Relaxed surfaces of AgHg2BS4 (I-42m)

Miller indices refer to the conventional cell with roughly a = 5.7 Å, c = 10.3 Å. A slab's termination, or an adsorbate's site, needn't be the most stable one. Unless it was free, the lattice is the bulk crystal's, which may come from another functional.

A (001) slab (3 Ag, 3 B, 6 Hg and 12 S atoms), relaxed in r2SCAN:
24
Lattice="5.6862 0 0 0 5.6862 0 0 0 29.9013" pbc="T T F"
Hg 0 2.843 8.258
S 1.925 1.564 8.601
S 3.761 4.122 8.601
Ag 0 0 9.644
B 2.843 2.843 9.762
S 4.029 1.729 10.839
S 1.657 3.957 10.839
Hg 2.843 0 12.276
Hg 0 2.843 12.454
S 1.172 1.13 13.896
S 4.514 4.556 13.896
B 0 0 14.951
Ag 2.843 2.843 14.951
S 4.514 1.13 16.006
S 1.172 4.556 16.006
Hg 0 2.843 17.447
Hg 2.843 0 17.626
S 1.657 1.729 19.063
S 4.029 3.957 19.063
B 2.843 2.843 20.139
Ag 0 0 20.257
S 3.761 1.564 21.3
S 1.925 4.122 21.3
Hg 0 2.843 21.643

A (001) slab (3 Ag, 3 B, 6 Hg and 12 S atoms), relaxed in r2SCAN with the first 8 atoms held:
24
Lattice="5.6862 0 0 0 5.6862 0 0 0 28.3709" pbc="T T F"
Hg 2.843 0 12.367
Hg 0 2.843 12.367
S 1.692 1.692 13.898
S 3.994 3.994 13.898
Ag 0 0 14.951
B 2.843 2.843 14.951
S 3.994 1.692 16.004
S 1.692 3.994 16.004
Hg 2.843 0 7.021
Hg 0 2.843 7.021
S 1.127 1.127 8.703
S 4.559 4.559 8.703
Ag 2.843 2.843 9.604
B 0 0 9.803
S 4.526 1.16 10.822
S 1.16 4.526 10.822
Hg 2.843 0 17.582
Hg 0 2.843 17.582
S 1.183 1.183 19.089
S 4.503 4.503 19.089
B 0 0 20.16
Ag 2.843 2.843 20.35
S 4.572 1.114 21.179
S 1.114 4.572 21.179

A (102) slab (6 Ag, 6 B, 12 Hg and 24 S atoms), relaxed in r2SCAN with the first 16 atoms held:
48
Lattice="5.6862 0 0 0 15.3664 0 0 0 24.6768" pbc="T T F"
S 4.535 3.331 11.024
Ag 2.843 1.371 11.382
Hg 2.843 5.212 11.382
S 3.994 7.494 11.377
B 2.843 9.054 11.382
S 3.994 10.614 11.387
Hg 2.843 12.896 11.382
S 4.535 14.777 11.741
S 1.692 8.91 12.936
S 1.151 0.827 13.299
Hg 0 3.108 13.294
Ag 0 6.95 13.294
Hg 0 10.792 13.294
S 1.151 13.073 13.289
B 0 14.633 13.294
S 1.692 4.99 13.653
S 4.311 7.433 7.084
S 4.167 11.865 7.428
S 3.957 14.831 7.55
S 4.784 3.573 7.77
Hg 3.437 9.555 7.826
Ag 3.092 5.512 8.034
B 3.197 13.252 8.075
Hg 3.136 1.85 8.156
S 1.677 13.045 9.08
Hg 5.549 7.334 9.236
B 5.68 3.499 9.444
Ag 0.005 10.963 9.416
S 1.12 1.889 9.548
S 1.122 5.064 9.502
Hg 0.035 14.989 9.454
S 1.724 9.127 9.793
S 4.567 14.56 14.884
S 3.963 6.432 15.129
S 3.965 3.257 15.175
B 2.837 4.822 15.233
Hg 2.878 8.698 15.223
Ag 2.848 12.724 15.26
Hg 2.706 0.987 15.441
S 4.52 10.642 15.597
Hg 0.293 6.47 16.521
Ag 0.248 2.809 16.643
B 0.354 10.435 16.602
S 1.941 4.748 16.907
Hg 0.594 14.132 16.851
S 1.114 8.856 17.127
S 1.324 11.823 17.249
S 1.468 0.888 17.593

A (110) slab (3 Ag, 3 B, 6 Hg and 12 S atoms), relaxed in r2SCAN with the first 8 atoms held:
24
Lattice="6.5472 0 0 -1.6088 6.3464 0 0 0 24.8339" pbc="T T F"
Ag 0 0 11.221
S 2.3 1.241 11.221
B 2.469 3.173 11.221
S 4.3 3.812 11.221
S 1.638 3.82 12.849
Hg 3.274 0 13.231
Hg -0.804 3.173 13.231
S 5.716 0.647 13.613
S 1.857 0.537 7.052
S 4.875 4.414 7.052
Ag 2.813 2.906 7.612
B -1.305 6.11 7.659
S 5.732 0.634 8.838
Hg 3.238 0.025 9.127
Hg 5.71 3.202 9.127
S 1.598 3.851 9.637
S 1.826 0.68 15.239
S 4.728 4.409 15.239
B 6.533 0.011 15.266
Ag 2.358 3.26 15.395
Hg -0.37 3.135 16.834
Hg 1.809 5.934 16.834
S 5.742 0.627 16.889
S 1.708 3.765 17.894

A (101) slab (6 Ag, 6 B, 12 Hg and 24 S atoms), relaxed in r2SCAN:
48
Lattice="5.6862 0 0 0 11.7953 0 0 0 29.3455" pbc="T T F"
S 4.866 4.163 8.01
S 1.937 9.81 8.034
Ag 5.664 11.156 8.075
Hg 2.932 3.231 8.889
Hg 0.165 8.259 9.01
S 3.69 0.251 9.075
S 1.208 5.998 9.081
B 2.79 10.429 9.648
B 5.682 4.606 9.666
S 1.08 3.096 10.36
S 3.952 9.037 10.381
Hg 5.519 0.851 10.712
Hg 2.733 6.831 10.888
S 4.527 5.021 11.175
S 1.596 10.811 11.151
Ag 2.965 3.183 12.232
Ag 0.081 9.061 12.376
S 4.554 1.377 13.096
S 1.69 7.269 13.204
Hg 2.77 11.358 13.349
Hg 5.616 5.388 13.451
S 1.144 3.247 14.133
S 3.941 9.205 14.202
B 5.679 1.768 14.64
B 2.836 7.701 14.705
S 1.098 0.265 15.143
S 3.987 6.222 15.213
Hg 2.773 4.082 15.894
Hg 5.613 9.906 15.996
S 4.533 2.201 16.142
S 1.71 8.092 16.25
Ag 2.924 0.408 16.969
Ag 0.122 6.287 17.113
S 1.684 4.448 18.17
S 4.44 10.454 18.194
Hg 5.576 2.639 18.457
Hg 2.675 8.618 18.633
S 1.109 0.432 18.965
S 3.923 6.374 18.986
B 2.839 4.863 19.68
B 5.633 10.836 19.698
Hg 3.008 1.21 20.336
S 4.052 3.472 20.264
S 0.847 9.219 20.271
Hg 0.089 6.238 20.457
S 2.023 5.306 21.336
Ag 2.821 10.108 21.271
S 4.781 11.454 21.311
